Relaxed structures: Im-3m V(110) on Pmn21 TaIrTe4(001)

15 cells of V(110) on 2 of TaIrTe4(001), with [1-1-5] along [100]; the film is strained by +3.7% and −1.9% in the plane and −1.7% along its normal. The learned potential PET-MAD placed the film on the substrate, for up to three pairs of terminations. DFT then relaxed up to 6 Å on each side of the interface, with the rest of the substrate held and the rest of the film rigid, and the same atoms of each slab alone.

The interface (Ir8Ta8Te32V90), relaxed in r2SCAN+rVV10:
138
Lattice="-7.6343 0 0 -3.8171 -12.5387 0 0 0 35.84" pbc="T T F"
Te -9.541 -10.31 6.51
Te -5.724 -10.31 6.51
Te -5.728 -3.87 6.526
Te -1.911 -3.87 6.526
Te -7.632 -7.126 6.968
Te -3.815 -7.126 6.968
Te -7.634 -0.829 7.091
Te -3.817 -0.829 7.091
Ir -7.636 -3.202 8.347
Ir -3.819 -3.202 8.347
Ta -7.631 -9.689 8.395
Ta -3.814 -9.689 8.395
Ir -9.541 -12.13 8.496
Ir -5.724 -12.13 8.496
Ta -5.72 -5.644 8.496
Ta -1.903 -5.644 8.496
Te -5.728 -1.971 9.717
Te -1.911 -1.971 9.717
Te -9.541 -8.204 9.9
Te -5.724 -8.204 9.9
Te -7.632 -11.502 10.324
Te -3.815 -11.502 10.324
Te -7.63 -5.001 10.374
Te -3.812 -5.001 10.374
Te -3.841 -2.294 13.141
Te -7.627 -2.301 13.151
Te -7.633 -8.772 13.339
Te -3.812 -8.776 13.309
Te -1.883 -5.359 13.653
Te -9.539 -11.826 13.822
Te -5.696 -11.769 13.812
Te -5.716 -5.534 13.902
Ta -5.708 -2.875 15.048
Ta -1.919 -2.822 15.04
Ir -9.534 -9.465 15.071
Ir -5.717 -9.425 15.133
Ir -3.769 -0.541 15.142
Ta -7.879 -6.92 15.245
Ta -3.509 -6.939 15.201
Ir -7.628 -0.558 15.155
Te -7.614 -10.667 16.511
Te -3.86 -10.698 16.605
Te -7.771 -4.378 16.716
Te -3.802 -4.298 16.66
Te -5.61 -7.465 16.962
Te -5.688 -1.103 17.048
Te -9.524 -7.753 17.236
Te -1.85 -1.136 17.153
V -2.18 -3.378 18.94
V -4.752 -11.719 19.1
V -5.601 -9.323 19.129
V -7.592 -10.854 19.233
V -10.414 -10.031 19.172
V -3.584 -7.512 19.22
V -9.001 -5.803 19.281
V -4.186 -5.029 19.254
V -6.999 -4.192 19.306
V -4.987 -2.629 19.282
V -7.744 -1.721 19.318
V -9.611 -12.464 19.354
V -8.277 -8.465 19.427
V -6.305 -6.626 19.43
V -3.068 -0.787 19.437
V -11.032 -12.106 21.232
V -6.158 -11.32 21.238
V -4.158 -9.641 21.178
V -9.757 -7.953 21.242
V -4.897 -7.122 21.246
V -2.833 -5.428 21.191
V -8.467 -3.736 21.201
V -3.589 -2.957 21.209
V -1.574 -1.265 21.231
V -9.003 -10.442 21.27
V -6.906 -8.828 21.298
V -7.716 -6.247 21.293
V -5.632 -4.611 21.31
V -6.41 -2.107 21.267
V -4.403 -0.419 21.321
V -4.768 -11.706 23.331
V -10.398 -10.029 23.331
V -5.546 -9.225 23.311
V -3.518 -7.529 23.324
V -9.121 -5.83 23.325
V -4.266 -5.012 23.326
V -2.248 -3.344 23.315
V -7.843 -1.674 23.332
V -2.986 -0.848 23.346
V -5.798 -0.007 23.344
V -7.573 -10.881 23.367
V -8.358 -8.359 23.369
V -6.316 -6.692 23.354
V -7.093 -4.165 23.372
V -5.037 -2.521 23.355
V -11.034 -12.122 25.354
V -6.199 -11.286 25.354
V -8.998 -10.45 25.354
V -4.163 -9.614 25.354
V -6.962 -8.779 25.354
V -9.761 -7.943 25.354
V -4.926 -7.107 25.354
V -7.725 -6.271 25.354
V -2.89 -5.435 25.354
V -5.69 -4.599 25.354
V -8.489 -3.763 25.354
V -3.654 -2.927 25.354
V -6.453 -2.091 25.354
V -1.618 -1.255 25.354
V -4.417 -0.419 25.354
V -4.803 -11.704 27.457
V -7.602 -10.868 27.457
V -10.401 -10.032 27.457
V -5.566 -9.196 27.457
V -8.365 -8.36 27.457
V -3.53 -7.525 27.457
V -6.33 -6.689 27.457
V -9.129 -5.853 27.457
V -4.294 -5.017 27.457
V -7.093 -4.181 27.457
V -2.258 -3.345 27.457
V -5.057 -2.509 27.457
V -7.856 -1.673 27.457
V -3.021 -0.837 27.457
V -5.821 -0.001 27.457
V -11.039 -12.122 29.393
V -6.204 -11.286 29.393
V -9.003 -10.45 29.393
V -4.168 -9.614 29.393
V -6.968 -8.778 29.393
V -9.767 -7.942 29.393
V -4.932 -7.106 29.393
V -7.731 -6.27 29.393
V -2.896 -5.434 29.393
V -5.695 -4.598 29.393
V -8.494 -3.763 29.393
V -3.659 -2.927 29.393
V -6.459 -2.091 29.393
V -1.624 -1.255 29.393
V -4.423 -0.419 29.393

The strained slab of Im-3m V(110) alone (V90), relaxed in r2SCAN+rVV10:
90
Lattice="-7.6343 0 0 -3.8171 -12.5387 0 0 0 24" pbc="T T F"
V -9.608 -12.504 6.986
V -4.773 -11.668 6.986
V -7.572 -10.832 6.986
V -10.372 -9.996 6.986
V -5.537 -9.161 6.986
V -8.336 -8.325 6.986
V -3.501 -7.489 6.986
V -6.3 -6.653 6.986
V -9.099 -5.817 6.986
V -4.264 -4.981 6.986
V -7.063 -4.145 6.986
V -2.228 -3.309 6.986
V -5.028 -2.473 6.986
V -7.827 -1.637 6.986
V -2.992 -0.801 6.986
V -11.007 -12.086 8.923
V -6.172 -11.251 8.923
V -8.971 -10.415 8.923
V -4.136 -9.579 8.923
V -6.935 -8.743 8.923
V -9.735 -7.907 8.923
V -4.9 -7.071 8.923
V -7.699 -6.235 8.923
V -2.864 -5.399 8.923
V -5.663 -4.563 8.923
V -8.462 -3.727 8.923
V -3.627 -2.891 8.923
V -6.426 -2.055 8.923
V -1.591 -1.22 8.923
V -4.391 -0.384 8.923
V -9.607 -12.505 11.031
V -4.771 -11.669 11.031
V -7.571 -10.833 11.031
V -10.37 -9.997 11.031
V -5.535 -9.161 11.031
V -8.334 -8.325 11.031
V -3.499 -7.489 11.031
V -6.298 -6.653 11.031
V -9.098 -5.817 11.031
V -4.263 -4.981 11.031
V -7.062 -4.146 11.031
V -2.227 -3.31 11.031
V -5.026 -2.474 11.031
V -7.825 -1.638 11.031
V -2.99 -0.802 11.031
V -11.007 -12.087 13.025
V -6.172 -11.251 13.025
V -8.972 -10.415 13.025
V -4.136 -9.579 13.025
V -6.936 -8.743 13.025
V -9.735 -7.907 13.025
V -4.9 -7.071 13.025
V -7.699 -6.236 13.025
V -2.864 -5.399 13.025
V -5.663 -4.564 13.025
V -8.463 -3.728 13.025
V -3.627 -2.892 13.025
V -6.427 -2.056 13.025
V -1.592 -1.22 13.025
V -4.391 -0.384 13.025
V -9.611 -12.505 15.128
V -4.776 -11.669 15.128
V -7.575 -10.833 15.128
V -10.375 -9.997 15.128
V -5.54 -9.161 15.128
V -8.339 -8.325 15.128
V -3.504 -7.489 15.128
V -6.303 -6.653 15.128
V -9.102 -5.817 15.128
V -4.267 -4.981 15.128
V -7.066 -4.146 15.128
V -2.232 -3.31 15.128
V -5.031 -2.474 15.128
V -7.83 -1.638 15.128
V -2.995 -0.802 15.128
V -11.013 -12.086 17.064
V -6.178 -11.25 17.064
V -8.977 -10.415 17.064
V -4.142 -9.579 17.064
V -6.941 -8.743 17.064
V -9.74 -7.907 17.064
V -4.905 -7.071 17.064
V -7.705 -6.235 17.064
V -2.87 -5.399 17.064
V -5.669 -4.563 17.064
V -8.468 -3.727 17.064
V -3.633 -2.891 17.064
V -6.432 -2.055 17.064
V -1.597 -1.22 17.064
V -4.396 -0.384 17.064
